Relaxed structures: CdCl2 on BiOBr

In the stack, the two sheets are strained by up to about 3% to share a cell.

The stack (Bi20Br20Cd12Cl24O20), relaxed in r2SCAN+rVV10:
96
Lattice="7.7271 0 0 3.8636 19.6935 0 0 0 25.9896" pbc="T T F"
Br 3.864 1.969 7.001
Br 7.727 1.969 7.001
Br 3.864 5.908 7.001
Br 7.727 5.908 7.001
Br 3.864 9.847 7.001
Br 7.727 9.847 7.001
Br 3.863 13.785 7.001
Br 7.727 13.785 7.001
Br 3.864 17.725 7.001
Br 7.727 17.725 7.001
Bi 1.932 -0.001 8.595
Bi 5.795 -0.001 8.595
Bi 1.932 3.938 8.594
Bi 5.795 3.938 8.594
Bi 1.932 7.878 8.595
Bi 5.796 7.878 8.595
Bi 5.795 11.816 8.594
Bi 9.659 11.816 8.594
Bi 5.795 15.756 8.595
Bi 9.659 15.756 8.595
O 1.931 1.969 9.838
O 5.795 1.969 9.838
O 1.932 5.907 9.837
O 5.795 5.907 9.837
O 1.932 9.848 9.837
O 5.795 9.848 9.837
O 5.795 13.785 9.838
O 9.659 13.785 9.838
O 5.796 17.725 9.836
O 9.659 17.725 9.836
O 0 0.001 9.861
O 3.864 0.001 9.861
O 3.864 3.939 9.861
O 7.728 3.939 9.861
O 3.864 7.878 9.86
O 7.728 7.878 9.86
O 3.864 11.816 9.862
O 7.727 11.816 9.862
O 3.864 15.754 9.861
O 7.727 15.754 9.861
Bi 3.863 1.969 11.104
Bi 7.727 1.969 11.104
Bi 3.864 5.907 11.102
Bi 7.727 5.907 11.102
Bi 3.864 9.848 11.103
Bi 7.727 9.848 11.103
Bi 3.863 13.786 11.104
Bi 7.727 13.786 11.104
Bi 3.864 17.724 11.107
Bi 7.728 17.724 11.107
Br 1.936 3.936 12.703
Br 5.8 3.936 12.703
Br 1.926 7.878 12.67
Br 5.789 7.878 12.67
Br 5.8 11.819 12.703
Br 9.663 11.819 12.703
Br 5.794 15.762 12.696
Br 9.657 15.762 12.696
Br 5.793 19.685 12.694
Br 9.657 19.685 12.694
Cl 2.245 1.269 16.088
Cl 6.108 1.269 16.088
Cl 4.17 4.548 16.082
Cl 8.033 4.548 16.082
Cl 2.247 7.825 16.111
Cl 6.111 7.825 16.111
Cl 4.17 11.104 16.08
Cl 8.033 11.104 16.08
Cl 6.108 14.384 16.088
Cl 9.972 14.384 16.088
Cl 4.171 17.674 16.071
Cl 8.034 17.674 16.071
Cd 0.309 0.17 17.536
Cd 4.172 0.17 17.536
Cd 2.241 3.455 17.536
Cd 6.104 3.455 17.536
Cd 4.175 6.734 17.543
Cd 8.038 6.734 17.543
Cd 2.24 10.018 17.54
Cd 6.104 10.018 17.54
Cd 4.173 13.296 17.537
Cd 8.036 13.296 17.537
Cd 6.106 16.582 17.533
Cd 9.969 16.582 17.533
Cl 4.174 2.359 18.989
Cl 8.037 2.359 18.989
Cl 2.241 5.641 18.991
Cl 6.105 5.641 18.991
Cl 4.175 8.927 18.994
Cl 8.038 8.927 18.994
Cl 6.104 12.207 18.99
Cl 9.968 12.207 18.99
Cl 4.174 15.492 18.987
Cl 8.037 15.492 18.987
Cl 6.105 18.77 18.989
Cl 9.969 18.77 18.989
